Relaxed surfaces of Ti5CoSb2 (I4/mcm)

Miller indices refer to the conventional cell with roughly a = 10.4 Å, c = 5.1 Å. A slab's termination, or an adsorbate's site, needn't be the most stable one. Unless it was free, the lattice is the bulk crystal's, which may come from another functional.

A (100) slab (4 Co, 8 Sb and 20 Ti atoms, net moment 15.9 μB), relaxed in r2SCAN:
32
Lattice="5.1365 0 0 0 10.3834 0 0 0 24.0855" pbc="T T F"
Sb 0 3.365 7.606
Sb 2.568 7.019 7.606
Ti 0 0.658 7.691
Ti 2.568 9.725 7.691
Ti 2.568 2.109 8.656
Ti 0 8.274 8.656
Ti 1.284 5.192 9.286
Ti 3.852 5.192 9.286
Co 1.284 0 9.619
Co 3.852 0 9.619
Ti 0 2.126 10.239
Ti 2.568 8.257 10.239
Sb 2.568 3.547 11.08
Sb 0 6.837 11.08
Ti 2.568 0.794 11.639
Ti 0 9.589 11.639
Ti 0 4.397 12.446
Ti 2.568 5.986 12.446
Sb 0 1.645 13.005
Sb 2.568 8.738 13.005
Ti 2.568 3.066 13.847
Ti 0 7.318 13.847
Co 1.284 5.192 14.466
Co 3.852 5.192 14.466
Ti 1.284 0 14.8
Ti 3.852 0 14.8
Ti 0 3.082 15.429
Ti 2.568 7.301 15.429
Ti 2.568 4.533 16.394
Ti 0 5.85 16.394
Sb 2.568 1.827 16.479
Sb 0 8.556 16.479

A (100) slab with F added as an adsorbate (8 Co, 1 F, 16 Sb and 40 Ti atoms, net moment 30.5 μB), relaxed in r2SCAN with the first 32 atoms held:
65
Lattice="10.273 0 0 0 10.3834 0 0 0 24.0855" pbc="T T F"
Ti 0 0.658 6.445
Ti 5.136 0.658 6.445
Sb 0 3.365 6.357
Sb 5.136 3.365 6.357
Sb 2.568 7.019 6.357
Sb 7.705 7.019 6.357
Ti 2.568 9.726 6.445
Ti 7.705 9.726 6.445
Ti 2.568 2.112 7.405
Ti 7.705 2.112 7.405
Ti 0 8.271 7.405
Ti 5.136 8.271 7.405
Ti 1.284 5.192 8.037
Ti 3.852 5.192 8.037
Ti 6.421 5.192 8.037
Ti 8.989 5.192 8.037
Co 1.284 0 8.372
Co 3.852 0 8.372
Co 6.421 0 8.372
Co 8.989 0 8.372
Ti 0 2.126 8.988
Ti 5.136 2.126 8.988
Ti 2.568 8.257 8.988
Ti 7.705 8.257 8.988
Sb 2.568 3.545 9.831
Sb 7.705 3.545 9.831
Sb 0 6.838 9.831
Sb 5.136 6.838 9.831
Ti 2.568 0.793 10.388
Ti 7.705 0.793 10.388
Ti 0 9.59 10.388
Ti 5.136 9.59 10.388
Ti 0.006 4.4 11.208
Ti 5.133 4.401 11.201
Ti 2.561 5.983 11.208
Ti 7.708 5.982 11.201
Sb 0.002 1.643 11.746
Sb 2.566 8.741 11.746
Sb 5.133 1.648 11.755
Sb 7.707 8.735 11.755
Ti 2.571 3.092 12.612
Ti 7.695 3.064 12.586
Ti 5.145 7.319 12.586
Ti 10.269 7.291 12.612
Co 3.848 5.191 13.234
Co 6.42 5.191 13.209
Co 8.991 5.192 13.234
Co 1.283 5.191 13.279
Ti 1.284 0 13.546
Ti 8.991 10.381 13.549
Ti 3.85 0.002 13.55
Ti 6.42 0 13.552
Ti 10.244 3.086 14.138
Ti 2.596 7.297 14.138
Ti 5.137 3.077 14.184
Ti 7.703 7.306 14.183
Ti 7.728 4.557 15.129
Ti 5.112 5.826 15.129
Sb 2.571 1.832 15.223
Sb 7.711 1.84 15.219
Sb 5.129 8.543 15.22
Sb 10.269 8.55 15.223
Ti 2.541 4.536 15.258
Ti 0.025 5.847 15.259
F 1.284 5.192 16.643

A (110) slab (4 Co, 8 Sb and 20 Ti atoms, net moment 11.7 μB), relaxed in r2SCAN with the first 13 atoms held:
32
Lattice="5.1365 0 0 2.5682 7.3422 0 0 0 27.7083" pbc="T T F"
Co 1.284 0 11.021
Co 3.852 0 11.021
Ti 2.568 1.995 11.991
Ti 2.568 5.347 11.991
Sb 5.136 3.671 12.284
Ti 5.136 0.97 13.016
Ti 5.136 6.372 13.016
Sb 2.568 1.263 14.692
Ti 1.284 3.671 14.692
Ti 3.852 3.671 14.692
Sb 2.568 6.079 14.692
Ti 5.136 0.97 16.368
Ti 5.136 6.372 16.368
Sb 5.136 1.236 7.28
Sb 5.136 6.106 7.28
Ti 3.932 3.671 7.529
Ti 6.341 3.671 7.529
Ti 2.568 0.956 8.98
Ti 2.568 6.386 8.98
Sb 2.568 3.671 9.822
Ti 5.136 1.984 10.034
Ti 5.136 5.358 10.034
Sb 5.136 3.671 17.074
Ti 2.568 2.139 17.407
Ti 2.568 5.204 17.407
Co 1.284 0 18.274
Co 3.852 0 18.274
Ti 5.136 2.05 19.307
Ti 5.136 5.292 19.307
Sb 2.568 3.671 20.005
Ti 2.568 0.835 20.076
Ti 2.568 6.507 20.076

A (310) slab (8 Co, 16 Sb and 40 Ti atoms, net moment 18.8 μB), relaxed in r2SCAN with the first 31 atoms held:
64
Lattice="5.1365 0 0 2.5682 16.4176 0 0 0 29.4877" pbc="T T F"
Ti 2.568 7.918 11.592
Ti 1.284 1.642 11.711
Ti 3.852 1.642 11.711
Ti 5.136 11.784 11.829
Ti 2.568 4.807 12.002
Ti 2.568 13.158 12.287
Sb 2.568 10.415 12.84
Sb 2.568 15.905 12.788
Ti 5.136 8.785 13.328
Ti 5.136 4.349 13.377
Co 1.284 6.567 13.352
Co 3.852 6.567 13.352
Sb 2.568 2.719 13.865
Sb 5.136 13.646 13.917
Ti 5.136 16.393 14.417
Ti 2.568 8.327 14.703
Ti 5.136 1.35 14.876
Ti 3.852 11.492 14.994
Ti 6.421 11.492 14.994
Ti 2.568 5.217 15.112
Ti 2.568 14.657 15.285
Ti 5.136 6.591 15.571
Sb 5.136 3.848 16.124
Sb 5.136 9.338 16.071
Co 1.284 0 16.636
Co 3.852 0 16.636
Ti 2.568 2.218 16.611
Ti 5.136 14.199 16.66
Sb 2.568 12.569 17.148
Sb 2.568 7.079 17.201
Ti 2.568 9.826 17.701
Sb 2.568 10.497 7.153
Ti 2.568 13.027 8.142
Ti 1.377 8.394 8.529
Ti 3.759 8.394 8.529
Ti 5.136 11.285 8.639
Ti 5.136 14.373 8.608
Sb 2.568 6.073 9.441
Sb 2.568 0.548 9.46
Ti 2.568 15.395 10.002
Ti 2.568 10.759 10.061
Co 3.861 13.054 10.098
Co 6.412 13.054 10.098
Sb 5.136 3.804 10.622
Sb 5.136 9.3 10.635
Ti 5.136 6.505 11.108
Ti 5.136 14.895 11.453
Ti 5.136 1.729 18.063
Ti 5.136 11.361 18.092
Ti 1.279 4.912 18.344
Ti 3.858 4.912 18.344
Ti 2.568 15.065 18.353
Ti 5.136 8.001 18.492
Ti 2.568 0.083 18.624
Sb 2.568 2.672 19.444
Sb 5.136 13.924 19.695
Co 3.851 9.756 19.862
Co 6.422 9.756 19.862
Ti 2.568 12.188 19.863
Ti 2.568 7.531 19.996
Sb 5.136 5.994 20.581
Ti 5.136 11.451 21.002
Ti 5.136 8.586 21.385
Ti 2.568 10.137 21.774

A (210) slab (10 Co, 20 Sb and 50 Ti atoms, net moment 22.1 μB), relaxed in r2SCAN with the first 45 atoms held:
80
Lattice="5.1365 0 0 0 23.2179 0 0 0 29.2701" pbc="T T F"
Sb 0 4.606 11.994
Ti 2.568 19.31 11.985
Ti 2.568 22.448 12.019
Ti 2.568 11.731 12.465
Ti 0 20.606 12.633
Sb 0 10.049 12.718
Ti 1.284 2.322 12.755
Ti 3.852 2.322 12.755
Co 1.284 13.931 12.755
Co 3.852 13.931 12.755
Sb 0 17.813 12.792
Ti 0 7.255 12.877
Ti 2.568 16.13 13.045
Sb 0 0.037 13.517
Ti 2.568 5.414 13.491
Ti 2.568 8.551 13.525
Ti 0 12.345 14.307
Ti 0 15.482 14.341
Sb 2.568 20.859 14.315
Ti 0 4.766 14.787
Sb 2.568 3.083 15.04
Ti 2.568 13.641 14.955
Co 1.284 6.965 15.077
Co 3.852 6.965 15.077
Sb 2.568 10.847 15.114
Ti 1.284 18.574 15.077
Ti 3.852 18.574 15.077
Ti 2.568 0.29 15.199
Ti 0 9.165 15.367
Ti 0 1.586 15.847
Sb 2.568 16.29 15.838
Ti 0 21.666 15.813
Ti 2.568 5.38 16.628
Sb 0 13.894 16.637
Ti 2.568 8.517 16.663
Ti 2.568 21.018 17.109
Ti 0 6.676 17.276
Co 1.284 0 17.399
Co 3.852 0 17.399
Sb 0 3.882 17.436
Ti 1.284 11.609 17.399
Ti 3.852 11.609 17.399
Sb 0 19.336 17.362
Ti 0 16.542 17.521
Ti 2.568 2.2 17.688
Sb 0 18.675 7.133
Ti 1.203 16.431 8.234
Ti 3.934 16.431 8.234
Ti 0 21.003 8.516
Ti 2.568 19.236 8.73
Sb 0 14.009 8.777
Ti 2.568 22.32 9.24
Sb 2.568 11.572 9.603
Ti 0 18.499 10.066
Sb 2.568 1.584 10.362
Co 1.292 20.8 10.384
Co 3.845 20.8 10.384
Ti 2.568 14.186 10.518
Sb 2.568 17.013 10.457
Ti 1.371 9.312 10.557
Ti 3.766 9.312 10.557
Ti 0 23.149 10.667
Ti 0 12.404 11.098
Sb 2.568 6.937 11.167
Ti 0 15.509 11.195
Ti 2.568 14.623 18.039
Ti 2.568 18.002 18.131
Sb 0 9.232 18.213
Ti 0 1.363 18.828
Ti 0 21.583 18.955
Ti 2.568 23.018 19.379
Ti 0 13.932 19.456
Co 1.282 16.144 19.651
Co 3.854 16.144 19.651
Sb 2.568 12.322 19.788
Ti 0 18.567 19.994
Sb 2.568 20.313 20.09
Ti 2.568 14.765 20.984
Ti 2.568 17.663 21.009
Ti 0 16.261 21.593

A (110) slab (8 Co, 16 Sb and 40 Ti atoms, net moment 6.4 μB), relaxed in r2SCAN:
64
Lattice="5.1365 0 0 0 14.6843 0 0 0 29.3843" pbc="T T F"
Sb 2.568 8.49 7.305
Sb 2.568 13.536 7.305
Ti 1.393 11.013 7.552
Ti 3.744 11.013 7.552
Ti 0 8.32 9.025
Ti 0 13.707 9.025
Ti 2.568 0.838 9.204
Ti 2.568 6.504 9.204
Sb 2.568 3.671 9.38
Sb 0 11.013 9.842
Ti 0 1.959 10.122
Ti 0 5.383 10.122
Ti 2.568 9.416 10.078
Ti 2.568 12.611 10.078
Co 1.271 7.357 10.941
Co 3.865 7.357 10.941
Co 1.271 14.67 10.941
Co 3.865 14.67 10.941
Ti 2.568 2.126 11.943
Ti 2.568 5.216 11.943
Ti 0 9.361 12.059
Ti 0 12.665 12.059
Sb 0 3.671 12.291
Sb 2.568 11.013 12.338
Ti 0 0.938 12.993
Ti 0 6.404 12.993
Ti 2.568 8.313 13.023
Ti 2.568 13.713 13.023
Sb 2.568 1.257 14.645
Sb 2.568 6.085 14.645
Ti 1.298 3.671 14.666
Ti 3.838 3.671 14.666
Sb 0 8.6 14.739
Ti 1.27 11.013 14.718
Ti 3.866 11.013 14.718
Sb 0 13.427 14.739
Ti 0 0.971 16.362
Ti 0 6.371 16.362
Ti 2.568 8.28 16.391
Ti 2.568 13.746 16.391
Sb 0 3.671 17.046
Sb 2.568 11.013 17.094
Ti 2.568 2.019 17.325
Ti 2.568 5.323 17.325
Ti 0 9.469 17.441
Ti 0 12.558 17.441
Co 1.297 0.014 18.444
Co 3.84 0.014 18.444
Co 1.297 7.328 18.444
Co 3.84 7.328 18.444
Ti 0 2.073 19.306
Ti 0 5.269 19.306
Ti 2.568 9.301 19.263
Ti 2.568 12.725 19.263
Sb 2.568 3.671 19.542
Sb 0 11.013 20.005
Ti 0 8.18 20.181
Ti 0 13.846 20.181
Ti 2.568 0.977 20.359
Ti 2.568 6.365 20.359
Ti 1.175 3.671 21.832
Ti 3.961 3.671 21.832
Sb 0 1.148 22.079
Sb 0 6.194 22.079
